Relaxed surfaces of ScPd7 (Cmmm)

Miller indices refer to the conventional cell with roughly a = 11.8 Å, b = 3.9 Å, c = 15.8 Å. A slab's termination, or an adsorbate's site, needn't be the most stable one. Unless it was free, the lattice is the bulk crystal's, which may come from another functional.

A (100) slab (42 Pd and 6 Sc atoms), relaxed in r2SCAN:
48
Lattice="3.9221 0 0 0 15.7906 0 0 0 24.7878" pbc="T T F"
Pd 0 7.895 7.449
Pd 0 0 7.501
Pd 1.961 1.952 7.53
Pd 0 3.928 7.517
Pd 1.961 5.915 7.47
Pd 1.961 9.875 7.47
Pd 0 11.863 7.517
Pd 1.961 13.839 7.53
Sc 1.961 0 9.424
Sc 0 5.901 9.386
Pd 1.961 7.895 9.405
Sc 0 9.89 9.386
Pd 0 1.979 9.463
Pd 1.961 3.945 9.452
Pd 1.961 11.846 9.452
Pd 0 13.812 9.463
Pd 0 0 11.406
Pd 1.961 1.969 11.416
Pd 0 3.97 11.414
Pd 1.961 5.936 11.391
Pd 0 7.895 11.412
Pd 1.961 9.854 11.391
Pd 0 11.821 11.414
Pd 1.961 13.822 11.416
Pd 1.961 0 13.382
Pd 0 1.969 13.372
Pd 1.961 3.97 13.374
Pd 0 5.936 13.396
Pd 1.961 7.895 13.376
Pd 0 9.854 13.396
Pd 1.961 11.821 13.374
Pd 0 13.822 13.372
Pd 1.961 1.979 15.325
Pd 0 3.945 15.336
Pd 0 11.846 15.336
Pd 1.961 13.812 15.325
Sc 0 0 15.364
Sc 1.961 5.901 15.402
Pd 0 7.895 15.383
Sc 1.961 9.89 15.402
Pd 1.961 0 17.287
Pd 0 1.952 17.258
Pd 1.961 3.928 17.271
Pd 0 5.915 17.318
Pd 1.961 7.895 17.338
Pd 0 9.875 17.318
Pd 1.961 11.863 17.271
Pd 0 13.839 17.258

A (001) slab (21 Pd and 3 Sc atoms), relaxed in r2SCAN with the first 12 atoms held:
24
Lattice="3.9221 0 0 1.9611 5.9277 0 0 0 28.7186" pbc="T T F"
Pd 1.961 0 11.386
Pd 3.922 1.97 11.383
Pd 1.961 3.957 11.383
Pd 0 0 13.358
Pd 1.961 1.974 13.362
Pd 3.922 3.954 13.362
Sc 1.961 0 15.304
Pd 3.922 1.969 15.338
Pd 1.961 3.958 15.338
Pd 0 0 17.313
Pd 1.961 1.98 17.313
Pd 3.922 3.948 17.313
Pd 1.961 0 7.469
Pd 3.922 1.965 7.501
Pd 1.961 3.963 7.501
Sc 0 0 9.39
Pd 1.961 1.978 9.429
Pd 3.922 3.949 9.429
Pd 3.922 1.971 19.28
Pd 1.961 3.956 19.28
Sc 1.961 0 19.355
Pd 0 0 21.25
Pd 1.961 1.973 21.222
Pd 3.922 3.955 21.222

A (401) slab (84 Pd and 12 Sc atoms), relaxed in r2SCAN with the first 48 atoms held:
96
Lattice="3.9221 0 0 1.9611 32.1326 0 0 0 29.338" pbc="T T F"
Pd 1.961 7.395 11.816
Pd 1.961 17.454 11.942
Pd 1.961 27.527 12.06
Pd 3.922 5.455 12.191
Sc 3.922 15.52 12.305
Pd 3.922 25.584 12.42
Pd 1.961 3.512 12.551
Pd 1.961 13.585 12.669
Pd 1.961 23.645 12.795
Pd 3.922 1.568 12.919
Pd 3.922 11.647 13.032
Pd 3.922 21.701 13.149
Pd 3.922 31.768 13.276
Sc 1.961 9.734 13.391
Pd 1.961 19.76 13.518
Pd 1.961 29.838 13.644
Pd 3.922 7.76 13.762
Pd 3.922 17.814 13.88
Pd 3.922 27.892 14.006
Sc 1.961 5.785 14.133
Pd 1.961 15.884 14.248
Pd 1.961 25.951 14.375
Pd 3.922 3.872 14.492
Pd 3.922 13.952 14.605
Pd 3.922 24.008 14.729
Pd 1.961 1.934 14.855
Pd 1.961 12.007 14.973
Pd 1.961 22.068 15.104
Sc 0 0 15.218
Pd 3.922 10.065 15.333
Pd 3.922 20.125 15.464
Pd 3.922 30.198 15.581
Pd 1.961 8.125 15.708
Pd 1.961 18.181 15.832
Pd 1.961 28.26 15.945
Pd 3.922 6.181 16.062
Pd 3.922 16.248 16.189
Sc 3.922 26.347 16.304
Pd 1.961 4.24 16.431
Pd 1.961 14.319 16.557
Pd 1.961 24.373 16.675
Pd 3.922 2.295 16.793
Pd 3.922 12.373 16.919
Sc 3.922 22.398 17.046
Pd 1.961 0.365 17.161
Pd 1.961 10.432 17.288
Pd 1.961 20.485 17.405
Pd 1.961 30.565 17.517
Pd 1.961 30.6 7.566
Pd 3.922 28.697 7.907
Pd 1.961 26.796 8.253
Pd 3.922 24.851 8.566
Pd 1.961 22.914 8.916
Pd 3.922 0.801 9.085
Pd 3.922 20.978 9.291
Sc 3.922 31.029 9.406
Pd 1.961 19.03 9.689
Pd 1.961 29.096 9.806
Pd 3.922 17.078 10.056
Pd 3.922 27.156 10.157
Pd 1.961 15.158 10.391
Sc 1.961 25.224 10.456
Pd 3.922 3.104 10.695
Pd 3.922 13.246 10.775
Pd 3.922 23.271 10.84
Pd 1.961 1.224 10.965
Pd 1.961 11.287 11.144
Sc 1.961 21.302 11.185
Pd 1.961 31.419 11.34
Pd 3.922 9.331 11.493
Pd 3.922 19.391 11.588
Pd 3.922 29.484 11.714
Pd 3.922 8.487 17.621
Pd 3.922 18.551 17.756
Pd 3.922 28.615 17.837
Pd 1.961 6.54 18.008
Sc 1.961 16.621 18.15
Pd 1.961 26.667 18.22
Pd 3.922 4.588 18.376
Pd 3.922 14.678 18.477
Pd 3.922 24.733 18.586
Pd 1.961 2.701 18.651
Pd 1.961 12.75 18.838
Pd 1.961 22.799 18.944
Sc 3.922 10.841 19.236
Pd 3.922 20.843 19.294
Pd 1.961 8.867 19.566
Pd 1.961 18.888 19.659
Sc 3.922 6.902 19.944
Pd 3.922 16.974 20.047
Pd 1.961 5.014 20.255
Pd 1.961 15.051 20.376
Pd 3.922 13.112 20.742
Pd 1.961 11.188 21.133
Pd 3.922 9.284 21.467
Pd 1.961 7.361 21.791

A (311) slab (84 Pd and 12 Sc atoms), relaxed in r2SCAN with the first 36 atoms held:
96
Lattice="8.3516 0 0 2.7629 16.0341 0 0 0 25.5317" pbc="T T F"
Pd 2.744 12.633 10.882
Pd 5.526 12.637 10.881
Pd 8.308 12.634 10.879
Sc 4.144 6.522 11.216
Pd 1.365 6.554 11.227
Pd 6.924 6.556 11.218
Sc 2.763 0.483 11.565
Pd 5.547 0.483 11.566
Pd 8.33 0.483 11.565
Pd 6.924 10.447 11.904
Pd 9.717 10.445 11.913
Sc 4.144 10.479 11.914
Pd 2.763 4.363 12.249
Pd 5.545 4.368 12.248
Pd 8.332 4.367 12.252
Pd 4.144 14.338 12.594
Pd 6.924 14.342 12.591
Pd 9.716 14.34 12.599
Pd 2.763 8.259 12.936
Pd 5.55 8.258 12.939
Pd 8.328 8.259 12.933
Pd 1.381 2.18 13.278
Pd 4.161 2.177 13.273
Pd 6.953 2.176 13.281
Pd 8.332 12.15 13.624
Pd 2.763 12.154 13.623
Pd 5.545 12.15 13.62
Sc 1.381 6.039 13.958
Pd 4.161 6.072 13.959
Pd 6.954 6.071 13.968
Sc 0 0 14.307
Pd 2.784 0 14.307
Pd 5.567 0 14.306
Pd 4.161 9.963 14.645
Pd 6.954 9.962 14.654
Sc 9.733 9.995 14.655
Pd 5.522 9.169 7.541
Pd 8.287 9.181 7.542
Pd 2.725 9.161 7.589
Pd 4.14 3.116 7.907
Pd 6.911 3.061 7.886
Pd 1.337 3.085 7.954
Pd 5.515 13.114 8.235
Pd 8.285 13.059 8.21
Pd 2.707 13.102 8.259
Pd 1.331 7.004 8.495
Pd 4.136 7.001 8.527
Sc 6.942 7.021 8.538
Pd 8.317 0.931 8.837
Pd 2.76 0.927 8.859
Sc 5.542 0.987 8.884
Pd 9.699 10.928 9.142
Sc 6.915 10.96 9.141
Pd 4.126 10.927 9.152
Pd 5.551 4.858 9.449
Pd 2.738 4.873 9.492
Pd 8.31 4.876 9.475
Pd 4.123 14.845 9.838
Pd 6.929 14.829 9.791
Pd 9.687 14.852 9.819
Pd 2.744 8.749 10.234
Pd 5.529 8.743 10.205
Pd 8.323 8.743 10.202
Pd 6.936 2.666 10.548
Pd 1.368 2.665 10.583
Pd 4.154 2.676 10.552
Pd 2.777 3.881 14.948
Pd 5.557 3.876 14.975
Pd 8.345 3.871 14.971
Pd 9.723 13.843 15.319
Pd 4.154 13.854 15.287
Pd 6.94 13.853 15.323
Pd 2.788 7.748 15.718
Pd 5.567 7.758 15.715
Pd 8.323 7.755 15.747
Pd 1.398 1.674 16.03
Pd 4.18 1.667 16.049
Pd 6.94 1.691 16.077
Pd 2.783 11.657 16.38
Pd 5.554 11.658 16.406
Pd 8.326 11.673 16.435
Sc 6.945 5.507 16.638
Pd 1.381 5.625 16.682
Pd 4.183 5.616 16.696
Sc 8.329 15.537 16.987
Pd 2.76 15.598 17.014
Pd 5.555 15.592 17.033
Sc 6.908 9.583 17.217
Pd 4.211 9.477 17.331
Pd 9.727 9.482 17.279
Pd 8.355 3.419 17.623
Pd 2.806 3.452 17.575
Pd 5.574 3.471 17.646
Pd 4.181 13.447 17.922
Pd 9.733 13.419 17.969
Pd 6.96 13.469 17.991
